Relaxed point defects in Rb3SmP2S8 (P21)

Each is one defect in a periodic cell, named by the atoms that it adds and removes. Nearby atoms may have rearranged, and its site needn't be the most stable one. Unless it was free, the lattice is the bulk crystal's, which may come from another functional.

One interstitial P atom (P9Rb12S32Sm4, charge +5), loosely relaxed in r2SCAN+rVV10:
57
Lattice="9.62 -6.7572 0.1078 -9.62 -6.7572 -0.1078 0.0047 -6.7572 -11.3763" pbc="T T T"
S 5.547 -12.744 -10.875
S -4.167 -13.225 -10.827
Rb 1.15 -10.184 -10.769
Rb 1.168 -17.133 -10.738
S -7.444 -13.609 -10.725
S 2.33 -13.674 -10.61
Sm -3.735 -10.511 -9.882
S -1.693 -8.366 -9.874
P -5.794 -13.371 -9.572
P 3.876 -13.041 -9.579
Sm 5.85 -9.88 -9.542
P 6.701 -13.682 -9.307
S -1.313 -15.158 -9.218
S -1.358 -11.886 -9.033
S -5.883 -11.633 -8.476
S 4.912 -14.579 -8.449
S 7.481 -12.131 -8.401
S 3.666 -11.449 -8.416
S 4.06 -8.173 -8.185
P -1.19 -10.538 -7.616
P -1.114 -16.114 -7.511
Rb 1.164 -13.415 -7.432
Rb 0.899 -6.674 -7.444
S 0.64 -16.751 -7.02
S 0.551 -9.982 -7.036
S -2.893 -9.912 -6.882
S 6.854 -9.696 -6.433
Rb -3.577 -13.226 -6.094
Rb -3.407 -6.546 -5.697
Rb 3.234 -10.203 -4.857
S 3.012 -13.649 -4.817
Rb -6.304 -10.244 -4.814
S -0.445 -13.541 -4.67
S 2.965 -6.874 -4.722
S -0.459 -6.787 -4.485
Rb -0.926 -10.178 -3.906
Rb -0.827 -3.508 -3.902
P 1.314 -13.578 -3.687
P 1.297 -6.822 -3.54
S -3.834 -8.484 -3.025
S 5.918 -8.514 -3.039
S -4.265 -5.014 -3
S -3.928 -11.799 -2.889
S -8.165 -8.488 -2.572
S 1.549 -11.954 -2.455
S 1.478 -8.518 -2.365
S 1.608 -5.226 -2.292
Sm 3.809 -7.074 -1.853
P -3.848 -10.085 -1.794
P 5.762 -10.129 -1.809
Sm -5.929 -6.98 -1.775
Rb 8.319 -6.767 -1.325
Rb -1.358 -6.882 -1.239
S -2.155 -3.702 -0.851
S -2.174 -10.103 -0.593
S -5.455 -9.829 -0.544
S 4.262 -9.626 -0.471

S in place of one Rb atom (P8Rb11S33Sm4, charge +1), loosely relaxed in r2SCAN+rVV10:
56
Lattice="9.62 -6.7572 0.1078 -9.62 -6.7572 -0.1078 0.0047 -6.7572 -11.3763" pbc="T T T"
S 2.172 -13.464 -10.761
S -4.136 -13.044 -10.822
S 5.434 -13.023 -10.815
S -7.386 -13.482 -10.743
Rb 1.292 -9.982 -10.374
Rb 1.305 -17.007 -10.253
Sm -3.856 -10.312 -9.754
P -5.738 -13.391 -9.557
P 3.839 -13.371 -9.581
Sm 5.857 -10.23 -9.593
S -1.815 -8.345 -9.088
S -1.53 -15.238 -9.004
S 8.088 -11.803 -8.865
S -1.296 -11.633 -8.8
S 3.982 -15.092 -8.495
S 3.726 -11.746 -8.353
S 4.065 -8.329 -8.357
S -5.789 -11.768 -8.326
P -1.287 -16.9 -7.794
P -1.483 -9.863 -7.836
Rb 1 -13.688 -7.44
S 0.493 -16.949 -6.895
S 0.459 -9.431 -6.94
S 0.46 -7.38 -6.798
Rb -3.263 -13.469 -6.473
S 6.655 -10.111 -6.515
S -2.984 -10.004 -6.524
Rb -3.47 -6.663 -6.481
Rb -6.317 -10.13 -5.112
Rb 3.48 -10.164 -5.01
S -0.26 -6.858 -4.971
S 2.988 -13.531 -4.761
S 3.172 -6.802 -4.822
S -0.459 -13.454 -4.498
Rb -0.969 -3.321 -3.978
Rb -0.961 -10.255 -3.887
P 1.527 -6.823 -3.718
P 1.327 -13.502 -3.581
S -3.739 -8.359 -3.073
S -4.111 -11.671 -3.008
S -4.008 -4.964 -2.98
S 5.87 -8.383 -2.945
S 1.51 -8.484 -2.562
S -8.111 -8.432 -2.516
S 1.424 -5.187 -2.549
S 1.604 -11.879 -2.358
P -3.878 -9.996 -1.867
P 5.767 -10.035 -1.753
Sm -5.816 -6.888 -1.747
Sm 3.812 -6.899 -1.689
Rb -1.159 -6.852 -0.759
Rb 8.403 -6.771 -0.839
S -2.204 -10.171 -0.718
S -2.194 -3.424 -0.683
S -5.453 -9.652 -0.605
S 4.15 -9.681 -0.529

S in place of one Rb atom (P8Rb11S33Sm4, charge -1), loosely relaxed in r2SCAN+rVV10:
56
Lattice="9.62 -6.7572 0.1078 -9.62 -6.7572 -0.1078 0.0047 -6.7572 -11.3763" pbc="T T T"
S 3.294 -17.616 -11.222
S 5.476 -12.973 -10.841
S -4.124 -13.425 -10.719
S 2.257 -13.426 -10.71
S -7.42 -13.559 -10.576
Rb 1.247 -10.139 -10.334
Sm -3.954 -10.477 -9.739
Sm 5.845 -10.243 -9.601
P 3.93 -13.382 -9.546
P -5.716 -13.576 -9.433
S -1.701 -8.53 -9.091
S -1.612 -15.27 -8.957
S -1.531 -11.833 -9.018
S 8.077 -11.823 -8.886
S 4.099 -15.093 -8.464
S 3.856 -11.811 -8.26
S 3.937 -8.554 -8.28
S -5.635 -12.049 -8.103
P -1.377 -10.13 -7.866
P -1.277 -16.929 -7.796
Rb 0.944 -13.605 -7.537
Rb 0.837 -6.717 -7.428
S 0.425 -10.075 -6.98
S 0.521 -16.906 -6.924
S -3.002 -10.199 -6.639
S 6.708 -10.223 -6.45
Rb -3.365 -6.791 -6.458
Rb -3.256 -13.628 -6.39
Rb -6.322 -9.985 -5.13
Rb 3.215 -10 -5.059
S 2.908 -13.405 -4.86
S 2.885 -6.614 -4.79
S -0.521 -13.488 -4.522
S -0.579 -6.718 -4.415
Rb -0.992 -10.116 -3.952
Rb -0.908 -3.346 -3.966
P 1.28 -13.447 -3.642
P 1.242 -6.697 -3.582
S -4.127 -11.501 -3.116
S -3.883 -8.184 -2.979
S 5.298 -11.459 -2.948
S 5.995 -8.141 -2.916
S -8.071 -8.347 -2.54
S 1.458 -11.839 -2.401
S 1.541 -8.361 -2.423
S 1.45 -5.038 -2.366
P -3.955 -9.892 -1.872
P 5.834 -9.864 -1.857
Sm 3.734 -6.598 -1.749
Sm -5.942 -6.657 -1.614
S -2.268 -10.112 -0.756
Rb -1.094 -6.932 -0.751
S -2.211 -3.55 -0.779
Rb 8.502 -6.706 -0.702
S -5.539 -9.72 -0.596
S 4.317 -9.227 -0.515

S in place of one Rb atom (P8Rb11S33Sm4, charge -3), relaxed in r2SCAN+rVV10:
56
Lattice="9.62 -6.7572 0.1078 -9.62 -6.7572 -0.1078 0.0047 -6.7572 -11.3763" pbc="T T T"
S -3.974 -13.131 -10.946
S 5.485 -13.004 -10.892
S -7.487 -13.505 -10.758
S 2.256 -13.516 -10.65
Rb 1.423 -16.993 -10.166
Rb 1.389 -10.025 -10.096
Sm -3.784 -10.654 -9.834
P 3.985 -13.429 -9.557
Sm 5.809 -10.049 -9.642
S -1.628 -8.634 -9.102
S -1.568 -15.198 -9.034
S -1.407 -11.885 -9.026
S 8.061 -11.711 -8.949
P -6.893 -13.522 -8.765
S 4.179 -15.142 -8.492
S -5.814 -11.796 -8.279
S 3.931 -11.82 -8.305
S 3.93 -8.439 -8.258
P -1.307 -16.848 -7.829
P -1.314 -10.197 -7.837
S 1.126 -6.829 -7.567
Rb 0.941 -13.517 -7.468
S 0.471 -16.76 -6.929
S 0.421 -10.215 -6.852
S -2.983 -10.271 -6.657
Rb -3.37 -13.562 -6.558
Rb -3.071 -6.802 -6.629
S 6.682 -10.128 -6.496
Rb -6.304 -10.098 -5.2
Rb 3.278 -10.036 -5.093
S 2.902 -13.434 -4.944
S 3.014 -6.715 -4.616
S -0.497 -6.656 -4.445
S -0.483 -13.432 -4.335
Rb -0.876 -3.316 -3.957
Rb -0.975 -10.121 -3.934
P 1.396 -13.457 -3.586
P 1.285 -6.699 -3.553
S -3.881 -8.356 -3.149
S 5.798 -8.337 -3.07
S -4.075 -4.879 -3.124
S -4.137 -11.653 -3.041
S -7.965 -8.38 -2.551
S 1.684 -11.829 -2.359
S 1.448 -8.409 -2.394
S 1.542 -5.079 -2.305
P -3.94 -9.973 -1.921
P 5.765 -9.984 -1.867
Sm 3.758 -6.893 -1.709
Sm -5.683 -6.756 -1.529
Rb -1.23 -6.711 -1.038
S -2.165 -3.295 -0.85
S -2.252 -10.094 -0.777
S -5.496 -9.663 -0.624
S 4.195 -9.685 -0.571
Rb 8.59 -6.764 -0.635

S in place of one Rb atom (P8Rb11S33Sm4, charge -2, atomic moments summing to 0.6 μB), loosely relaxed in r2SCAN+rVV10:
56
Lattice="9.62 -6.7572 0.1078 -9.62 -6.7572 -0.1078 0.0047 -6.7572 -11.3763" pbc="T T T"
S -6.261 -11.191 -11.24
S 2.316 -13.466 -10.755
S 5.53 -12.904 -10.83
S -4.134 -13.764 -10.621
S -7.463 -13.902 -10.485
Rb 1.2 -10.301 -10.335
Sm -4.044 -10.444 -9.805
P 3.968 -13.361 -9.572
Sm 5.819 -10.143 -9.614
P -5.753 -13.724 -9.358
S -1.724 -8.509 -9.068
S -1.632 -11.825 -9.023
S -1.603 -15.27 -8.914
S 8.022 -11.796 -8.858
S 4.141 -15.059 -8.458
S 3.841 -11.779 -8.308
S -5.657 -12.104 -8.135
S 3.959 -8.607 -8.073
P -1.438 -10.121 -7.864
P -1.287 -16.93 -7.75
Rb 0.91 -13.6 -7.615
Rb 0.783 -6.727 -7.417
S 0.388 -10.109 -7.01
S 0.526 -16.919 -6.902
S -3.013 -10.178 -6.577
Rb -3.24 -13.595 -6.392
S 6.743 -10.209 -6.362
Rb -3.397 -6.751 -6.408
Rb -6.286 -9.963 -5.167
S 2.872 -13.377 -5.041
Rb 3.247 -9.997 -4.971
S 2.859 -6.587 -4.821
S -0.505 -13.447 -4.514
S -0.588 -6.663 -4.391
Rb -0.947 -10.07 -3.948
Rb -0.892 -3.3 -3.913
P 1.34 -13.414 -3.716
P 1.248 -6.646 -3.573
S -4.024 -11.478 -3.178
S 5.95 -8.17 -3.096
S -3.9 -8.152 -2.952
S 5.346 -11.482 -2.873
S -7.998 -8.309 -2.612
S 1.539 -11.815 -2.463
S 1.544 -8.299 -2.416
S 1.486 -4.995 -2.364
P -3.949 -9.895 -1.897
P 5.767 -9.775 -1.854
Sm 3.836 -6.56 -1.798
Sm -5.943 -6.65 -1.487
Rb -1.203 -6.809 -0.85
S -2.264 -10.055 -0.761
S -2.236 -3.386 -0.776
S -5.572 -9.85 -0.665
Rb 8.555 -6.667 -0.728
S 4.327 -9.064 -0.578

S in place of one Sm atom (P8Rb12S33Sm3, charge +1), loosely relaxed in r2SCAN+rVV10:
56
Lattice="9.62 -6.7572 0.1078 -9.62 -6.7572 -0.1078 0.0047 -6.7572 -11.3763" pbc="T T T"
S -4.237 -13.108 -10.986
S 5.377 -12.863 -10.861
S -7.393 -13.823 -10.819
S 2.184 -13.54 -10.698
Rb 1.283 -16.847 -10.501
Rb 1.057 -10.376 -10.38
Sm -3.798 -10.215 -9.78
P -5.65 -13.409 -9.604
P 3.85 -13.322 -9.552
Sm 5.859 -10.237 -9.535
S -1.527 -15.256 -9.082
S -1.591 -8.512 -8.983
S -1.641 -11.843 -8.939
S 8.166 -11.81 -8.934
S -6.006 -11.719 -8.572
S 4.133 -14.998 -8.438
S 3.717 -11.698 -8.328
S 4.137 -8.245 -8.281
P -1.237 -16.883 -7.866
P -1.383 -10.155 -7.766
Rb 0.824 -13.527 -7.484
Rb 0.903 -6.835 -7.413
S 0.551 -16.856 -6.975
S 0.422 -10.184 -6.896
S 6.716 -10.151 -6.575
S -3.036 -10.136 -6.573
Rb -3.336 -6.73 -6.392
Rb -3.25 -13.509 -6.322
Rb -6.231 -10.183 -5.238
S 2.953 -13.565 -5.079
Rb 3.464 -10.158 -4.943
S 2.92 -6.82 -4.762
S -0.548 -6.742 -4.49
S -0.256 -13.416 -4.07
Rb -0.891 -3.372 -3.994
Rb -1.034 -10.09 -3.925
P 1.673 -13.451 -3.586
P 1.244 -6.778 -3.598
S -4.156 -11.599 -2.999
S -4.165 -8.229 -2.999
S 5.935 -8.222 -2.988
S -3.837 -4.829 -3.034
S 1.435 -8.455 -2.399
S -7.731 -8.438 -2.416
S 1.522 -5.135 -2.394
S 2.245 -12.096 -2.161
P -4.006 -9.906 -1.908
P 5.861 -9.934 -1.848
Sm 3.757 -6.919 -1.735
S -6.224 -7.468 -1.278
Rb -1.409 -6.648 -1.132
S -2.339 -9.974 -0.746
Rb 8.366 -6.677 -0.74
S -2.138 -3.22 -0.691
S 4.243 -9.597 -0.586
S -5.606 -9.707 -0.528

S in place of one Sm atom (P8Rb12S33Sm3, charge +3), loosely relaxed in r2SCAN+rVV10:
56
Lattice="9.62 -6.7572 0.1078 -9.62 -6.7572 -0.1078 0.0047 -6.7572 -11.3763" pbc="T T T"
S -7.368 -13.911 -10.923
S -4.19 -13.322 -10.864
S 5.304 -12.81 -10.893
S 2.121 -13.512 -10.685
Rb 1.18 -16.792 -10.382
Rb 1.135 -10.363 -10.297
Sm -3.859 -10.34 -9.752
P -5.724 -13.512 -9.582
P 3.804 -13.337 -9.559
Sm 5.851 -10.241 -9.462
S -1.644 -8.554 -9.17
S -1.599 -11.869 -9.051
S -1.599 -15.232 -8.968
S 8.149 -11.783 -8.88
S -6.09 -11.791 -8.612
S 4.097 -15.038 -8.489
S 3.721 -11.743 -8.299
S 3.957 -8.352 -8.269
P -1.406 -10.159 -7.901
P -1.277 -16.872 -7.771
Rb 0.811 -13.486 -7.395
Rb 0.802 -6.798 -7.391
S 0.353 -10.114 -6.96
S 0.52 -16.824 -6.901
S -3.098 -10.169 -6.756
Rb -3.221 -6.775 -6.61
S 6.678 -10.182 -6.472
Rb -3.355 -13.523 -6.443
Rb -6.2 -10.155 -5.254
S 3.252 -13.503 -5.189
Rb 3.265 -9.985 -5.21
S 2.819 -6.68 -4.774
S -0.667 -6.594 -4.411
Rb -1.129 -9.887 -4.04
Rb -0.868 -3.232 -3.962
S 0.216 -12.909 -3.822
P 2.124 -13.343 -3.621
P 1.158 -6.681 -3.592
S 5.709 -8.382 -3.096
S -4.081 -11.695 -3.033
S -4.065 -8.34 -2.926
S -4.601 -4.991 -2.887
S 1.403 -8.41 -2.463
S -7.589 -8.331 -2.486
S 1.45 -5.07 -2.33
S 3.076 -12.019 -2.135
P -3.89 -10.055 -1.888
P 5.533 -9.872 -1.766
Sm 3.637 -6.812 -1.749
S -5.993 -7.747 -1.167
Rb -1.24 -6.847 -0.876
S -2.37 -3.552 -0.926
S -2.272 -10.149 -0.694
Rb 8.26 -6.833 -0.731
S -5.569 -9.882 -0.539
S 4.094 -9.448 -0.425

S in place of one Sm atom (P8Rb12S33Sm3, charge -1), loosely relaxed in r2SCAN+rVV10:
56
Lattice="9.62 -6.7572 0.1078 -9.62 -6.7572 -0.1078 0.0047 -6.7572 -11.3763" pbc="T T T"
S -4.206 -12.974 -10.89
S 2.275 -13.467 -10.642
S -7.556 -13.392 -10.646
S 5.606 -13.315 -10.633
Rb 1.393 -16.869 -10.415
Rb 1.277 -9.986 -10.253
P -5.78 -13.35 -9.677
Sm -3.796 -10.272 -9.749
Sm 5.861 -10.377 -9.606
P 3.938 -13.475 -9.464
S -1.556 -15.287 -9.129
S -1.516 -11.776 -8.954
S 8.184 -11.828 -8.925
S -1.614 -8.483 -8.909
S 4.044 -8.38 -8.543
S 3.977 -15.183 -8.364
S -5.774 -11.79 -8.335
S 3.875 -11.848 -8.235
P -1.252 -16.887 -7.883
P -1.312 -10.127 -7.731
Rb 0.849 -13.515 -7.489
Rb 0.939 -6.782 -7.41
S 0.533 -16.837 -6.986
S 0.507 -10.131 -6.875
S 6.719 -10.162 -6.578
Rb -3.335 -13.553 -6.546
S -2.922 -10.186 -6.481
Rb -3.362 -6.763 -6.369
Rb -6.32 -10.087 -5.247
S 2.933 -13.374 -5.051
Rb 3.428 -10.063 -4.867
S 2.902 -6.725 -4.778
S -0.546 -6.744 -4.427
S -0.386 -13.621 -4.32
Rb -0.918 -3.393 -3.982
Rb -0.906 -10.142 -3.908
P 1.49 -13.239 -3.672
P 1.273 -6.698 -3.556
S -3.96 -11.667 -3.214
S 5.899 -8.213 -2.97
S -3.888 -4.816 -3.027
S -4.525 -8.371 -2.84
S 1.603 -11.643 -2.498
S -7.792 -8.235 -2.523
S 1.537 -5.028 -2.399
S 1.516 -8.312 -2.325
P -4.091 -10.227 -1.827
P 5.838 -9.924 -1.827
S -6.037 -7.587 -1.654
Sm 3.844 -6.727 -1.639
Rb -1.4 -6.584 -1.048
Rb 8.51 -6.639 -0.856
S -2.362 -9.968 -0.802
S -2.135 -3.215 -0.699
S 4.238 -9.567 -0.57
S 4.023 -3.854 -0.455

S in place of one Sm atom (P8Rb12S33Sm3, charge -3), relaxed in r2SCAN+rVV10:
56
Lattice="9.62 -6.7572 0.1078 -9.62 -6.7572 -0.1078 0.0047 -6.7572 -11.3763" pbc="T T T"
S -4.241 -12.882 -10.858
S 2.349 -13.404 -10.643
S 5.677 -13.315 -10.606
S -7.569 -13.317 -10.485
Rb 1.354 -16.857 -10.422
Rb 1.468 -9.931 -10.286
Sm -3.77 -10.266 -9.695
P -5.779 -13.287 -9.611
Sm 5.979 -10.336 -9.62
P 4.007 -13.441 -9.452
S -1.483 -15.243 -9.062
S -1.41 -11.723 -9.006
S -1.529 -8.432 -8.971
S 8.253 -11.807 -8.813
S 4.139 -8.33 -8.503
S 4.002 -15.138 -8.331
S 3.96 -11.799 -8.245
S -5.703 -11.744 -8.22
P -1.223 -16.846 -7.803
P -1.216 -10.068 -7.791
Rb 0.954 -13.474 -7.595
Rb 1.014 -6.708 -7.324
S 0.535 -16.77 -6.86
S 0.598 -10.042 -6.928
S -2.849 -10.133 -6.576
S 6.685 -10.115 -6.575
Rb -3.334 -13.49 -6.508
Rb -3.406 -6.775 -6.267
S 2.85 -13.375 -5.055
S -0.581 -13.17 -4.793
Rb 3.334 -10.087 -4.77
Rb -6.304 -9.961 -4.821
S 2.965 -6.694 -4.69
S -0.489 -6.771 -4.429
Rb -1.166 -3.564 -4.029
P 1.227 -13.221 -3.862
Rb -0.879 -10.036 -3.933
P 1.304 -6.693 -3.492
S -3.74 -11.811 -3.091
S -3.803 -8.477 -2.957
S -8.721 -8.31 -3.034
S 5.831 -8.301 -2.975
S -4.078 -4.895 -2.929
S 1.474 -11.784 -2.494
S 1.506 -5.001 -2.378
S 1.564 -8.307 -2.272
P -3.732 -10.145 -1.9
S -7.134 -8.727 -1.887
P 5.748 -9.976 -1.779
Sm 3.912 -6.632 -1.623
Rb -1.51 -6.698 -1.097
Rb 8.419 -6.676 -0.986
S -2.062 -10.113 -0.692
S -2.186 -3.292 -0.713
S 4.215 -9.519 -0.475
S 4.334 -3.746 -0.486

S in place of one Sm atom (P8Rb12S33Sm3, charge +2, atomic moments summing to 0.7 μB), relaxed in r2SCAN+rVV10:
56
Lattice="9.62 -6.7572 0.1078 -9.62 -6.7572 -0.1078 0.0047 -6.7572 -11.3763" pbc="T T T"
S -7.375 -13.456 -10.929
S -4.102 -13.096 -10.742
S 5.478 -13.13 -10.731
S 2.185 -13.443 -10.622
Rb 1.162 -16.747 -10.344
Rb 1.342 -10.165 -10.306
Sm -3.836 -10.35 -9.739
P -5.674 -13.399 -9.574
Sm 5.93 -10.346 -9.571
P 3.865 -13.414 -9.473
S -1.439 -11.8 -9.151
S -1.592 -8.521 -9.201
S -1.602 -15.244 -8.975
S 8.202 -11.8 -8.819
S 3.923 -8.404 -8.486
S 4.032 -15.109 -8.372
S -6.034 -11.772 -8.443
S 3.852 -11.779 -8.259
P -1.3 -10.136 -7.958
P -1.267 -16.862 -7.74
Rb 0.849 -13.472 -7.428
Rb 0.853 -6.766 -7.372
S 0.444 -10.07 -6.98
S 0.525 -16.778 -6.855
S -2.992 -10.211 -6.807
Rb -3.254 -6.804 -6.566
Rb -3.404 -13.524 -6.534
S 6.689 -10.169 -6.454
Rb 3.371 -9.933 -5.369
S 3.188 -13.584 -5.123
Rb -6.137 -10.18 -5.093
S 2.825 -6.638 -4.766
S -0.644 -6.531 -4.417
Rb -1.058 -9.852 -4.052
S -0.006 -13.035 -4.026
Rb -0.925 -3.187 -3.927
P 1.934 -13.24 -3.669
P 1.173 -6.61 -3.57
S -3.814 -11.92 -3.099
S 5.539 -8.473 -3.096
S -4.065 -8.547 -2.906
S 4.686 -11.804 -2.617
S 2.582 -11.581 -2.513
S 1.422 -8.292 -2.399
S -7.771 -8.155 -2.353
S 1.475 -4.983 -2.339
P -3.816 -10.26 -1.916
P 5.361 -9.953 -1.749
Sm 3.697 -6.683 -1.689
S -6.28 -7.702 -1.065
S -2.502 -3.685 -1.005
Rb -1.301 -6.904 -0.936
Rb 8.284 -6.878 -0.82
S -2.155 -10.245 -0.724
S 4.201 -3.771 -0.504
S 4.03 -9.415 -0.343

S in place of one Sm atom (P8Rb12S33Sm3, charge -2, atomic moments summing to 0.6 μB), loosely relaxed in r2SCAN+rVV10:
56
Lattice="9.62 -6.7572 0.1078 -9.62 -6.7572 -0.1078 0.0047 -6.7572 -11.3763" pbc="T T T"
S -4.317 -12.934 -10.913
S 2.316 -13.439 -10.636
S 5.649 -13.375 -10.599
S -7.658 -13.302 -10.46
Rb 1.319 -16.827 -10.432
Rb 1.409 -9.936 -10.386
Sm -3.805 -10.273 -9.738
P -5.811 -13.324 -9.62
Sm 5.915 -10.392 -9.643
P 3.971 -13.481 -9.449
S -1.551 -15.299 -9.067
S -1.469 -11.779 -9.046
S -1.557 -8.483 -8.987
S 8.189 -11.848 -8.813
S 4.056 -8.383 -8.547
S 3.964 -15.183 -8.338
S -5.734 -11.791 -8.247
S 3.932 -11.847 -8.231
P -1.256 -16.89 -7.797
P -1.267 -10.132 -7.825
Rb 0.873 -13.51 -7.558
Rb 0.949 -6.776 -7.312
S 0.544 -16.819 -6.923
S 0.539 -10.139 -6.943
S -2.903 -10.185 -6.609
Rb -3.321 -13.54 -6.534
S 6.718 -10.148 -6.491
Rb -3.382 -6.776 -6.282
S 2.853 -13.358 -5.068
Rb -6.228 -10.033 -5.054
Rb 3.385 -10.056 -4.85
S 2.931 -6.67 -4.709
S -0.522 -13.519 -4.53
S -0.519 -6.647 -4.393
Rb -0.964 -10.023 -3.989
Rb -0.943 -3.341 -3.931
P 1.327 -13.196 -3.778
P 1.29 -6.641 -3.497
S -3.773 -11.853 -3.131
S -3.959 -8.529 -2.985
S 5.837 -8.304 -2.997
S -3.984 -4.898 -3.001
S 1.454 -11.618 -2.576
S -8.072 -8.184 -2.585
S 1.509 -8.276 -2.302
S 1.552 -4.983 -2.331
P -3.834 -10.211 -1.924
P 5.77 -9.994 -1.826
Sm 3.9 -6.694 -1.62
S -6.49 -7.642 -1.535
Rb -1.543 -6.701 -1.104
Rb 8.395 -6.653 -1.018
S -2.161 -10.12 -0.729
S -2.188 -3.281 -0.719
S 4.198 -9.576 -0.549
S 4.227 -3.844 -0.538

S in place of one P atom (P7Rb12S33Sm4, charge +1), relaxed in r2SCAN+rVV10:
56
Lattice="9.62 -6.7572 0.1078 -9.62 -6.7572 -0.1078 0.0047 -6.7572 -11.3763" pbc="T T T"
S -4.166 -13.035 -10.886
S 5.48 -13.054 -10.769
S -7.404 -13.495 -10.736
S 2.217 -13.472 -10.685
Rb 1.314 -16.911 -10.307
Rb 1.308 -10.093 -10.296
Sm -3.761 -10.265 -9.711
P -5.72 -13.386 -9.594
Sm 5.869 -10.255 -9.602
P 3.889 -13.387 -9.514
S -1.524 -15.254 -9.032
S -1.455 -11.786 -8.994
S -1.565 -8.48 -9.034
S 8.14 -11.806 -8.888
S 4.028 -15.093 -8.422
S 4.081 -8.322 -8.374
S -5.781 -11.773 -8.35
S 3.814 -11.764 -8.291
P -1.27 -16.89 -7.811
P -1.277 -10.106 -7.81
Rb 0.902 -6.762 -7.472
Rb 0.944 -13.524 -7.417
S 0.518 -16.882 -6.906
S 0.507 -10.062 -6.9
S -2.948 -10.139 -6.641
Rb -3.229 -13.515 -6.501
S 6.682 -10.154 -6.531
Rb -3.372 -6.756 -6.493
Rb -6.237 -10.077 -5.139
Rb 3.368 -10.169 -5.026
S 2.857 -6.756 -4.808
S 2.93 -13.521 -4.736
S -0.529 -13.482 -4.433
S -0.507 -6.725 -4.373
Rb -0.969 -3.332 -3.954
Rb -0.975 -10.205 -3.949
P 1.269 -13.5 -3.557
S 1.288 -6.746 -3.571
S -3.822 -8.378 -3.101
S -4.09 -11.7 -3.002
S 5.78 -8.384 -3.022
S -4.084 -4.946 -2.998
S -8.142 -8.427 -2.479
S 1.524 -8.422 -2.452
S 1.573 -5.127 -2.402
S 1.546 -11.87 -2.327
P -3.903 -10.006 -1.879
P 5.708 -10.01 -1.785
Sm -5.86 -6.884 -1.768
Sm 3.853 -6.881 -1.625
Rb -1.26 -6.774 -0.879
Rb 8.389 -6.768 -0.825
S -2.22 -10.131 -0.739
S -2.232 -3.361 -0.745
S -5.473 -9.686 -0.601
S 4.144 -9.646 -0.503

Rb in place of one S atom (P8Rb13S31Sm4, charge +1), loosely relaxed in r2SCAN+rVV10:
56
Lattice="9.62 -6.7572 0.1078 -9.62 -6.7572 -0.1078 0.0047 -6.7572 -11.3763" pbc="T T T"
S -4.234 -12.997 -10.916
Rb 1.039 -16.977 -10.809
S -7.482 -13.516 -10.844
S 5.435 -13.05 -10.769
S 2.168 -13.555 -10.67
Rb 1.243 -10.137 -10.44
P -5.815 -13.374 -9.673
Sm -3.852 -10.218 -9.746
P 3.849 -13.353 -9.526
Sm 5.956 -10.253 -9.44
S -1.59 -11.763 -9.029
S -1.656 -8.458 -9.049
S -1.456 -15.252 -8.784
S 8.162 -11.818 -8.664
S -5.938 -11.715 -8.47
S 4.073 -15.018 -8.37
S 4.013 -8.272 -8.429
S 3.73 -11.711 -8.344
P -1.386 -10.087 -7.843
P -1.431 -16.907 -7.47
Rb 0.882 -13.166 -7.545
Rb 0.927 -6.931 -7.511
S 0.414 -10.053 -6.952
Rb -8 -9.704 -6.892
S -3.029 -10.136 -6.635
Rb -3.396 -13.507 -6.471
S 6.292 -10.149 -6.517
Rb -3.37 -6.749 -6.393
Rb 3.253 -10.146 -5.015
S 2.925 -13.738 -4.921
S 2.934 -6.661 -4.857
S -0.488 -13.676 -4.604
Rb -5.837 -10.232 -4.524
S -0.492 -6.632 -4.542
Rb -0.954 -10.195 -3.979
Rb -1.125 -3.433 -3.94
P 1.299 -13.65 -3.688
P 1.298 -6.698 -3.642
S -3.666 -8.389 -2.953
S 5.698 -8.408 -3.041
S -4.176 -4.96 -3.009
S -3.805 -11.785 -2.739
S -8.137 -8.526 -2.556
S 1.562 -11.971 -2.539
S 1.494 -8.412 -2.518
S 1.562 -5.107 -2.365
P 5.622 -10.017 -1.795
Sm -5.862 -6.948 -1.788
P -3.748 -10.011 -1.706
Sm 3.757 -6.877 -1.649
Rb -1.261 -6.708 -0.968
Rb 8.334 -6.814 -0.909
S -2.31 -3.362 -0.762
S -2.088 -10.053 -0.543
S -5.38 -9.693 -0.523
S 4.065 -9.652 -0.511

Rb in place of one S atom (P8Rb13S31Sm4, charge +3), loosely relaxed in r2SCAN+rVV10:
56
Lattice="9.62 -6.7572 0.1078 -9.62 -6.7572 -0.1078 0.0047 -6.7572 -11.3763" pbc="T T T"
Rb 1.079 -16.983 -10.983
S -4.18 -13.077 -10.908
S -7.439 -13.531 -10.841
S 5.452 -13.043 -10.739
S 2.209 -13.533 -10.638
Rb 1.144 -10.14 -10.502
Sm 5.57 -10.276 -9.8
P -5.773 -13.398 -9.678
Sm -3.838 -10.26 -9.707
P 3.873 -13.399 -9.471
S -1.561 -11.778 -9.019
S -1.639 -8.472 -9.042
S -1.535 -15.236 -8.628
S 8.065 -11.839 -8.48
S -5.903 -11.784 -8.428
S 4.033 -8.346 -8.445
S 4.068 -15.065 -8.331
S 3.793 -11.744 -8.262
P -1.36 -10.099 -7.82
P 7.656 -10.145 -7.581
Rb 0.947 -13.126 -7.517
Rb 1.019 -7.023 -7.523
Rb 1.378 -16.572 -6.876
S 0.44 -10.068 -6.94
S -3.016 -10.147 -6.637
Rb -3.447 -13.414 -6.333
Rb -3.4 -6.849 -6.242
S 6.536 -10.125 -6.019
S 2.951 -13.699 -4.936
Rb 3.173 -10.139 -4.931
S 3.018 -6.681 -4.829
S -0.458 -13.74 -4.646
Rb -5.843 -10.194 -4.639
S -0.399 -6.462 -4.643
Rb -0.944 -10.193 -4.01
P 1.321 -13.642 -3.715
P 1.347 -6.636 -3.668
Rb -0.924 -3.397 -3.631
S -3.639 -8.357 -2.997
S 5.773 -8.389 -3.007
S -4.098 -4.929 -3.009
S -3.782 -11.779 -2.806
S 1.531 -11.951 -2.561
S -8.064 -8.481 -2.551
S 1.433 -8.354 -2.528
S 1.651 -5.075 -2.365
P -3.759 -10.006 -1.815
P 5.676 -10.001 -1.768
Sm -5.849 -6.864 -1.828
Sm 3.766 -6.897 -1.684
Rb -1.277 -6.642 -1.12
Rb 8.33 -6.838 -1.005
S -5.503 -9.72 -0.752
S -2.29 -3.354 -0.69
S -2.151 -10.032 -0.545
S 4.102 -9.653 -0.503
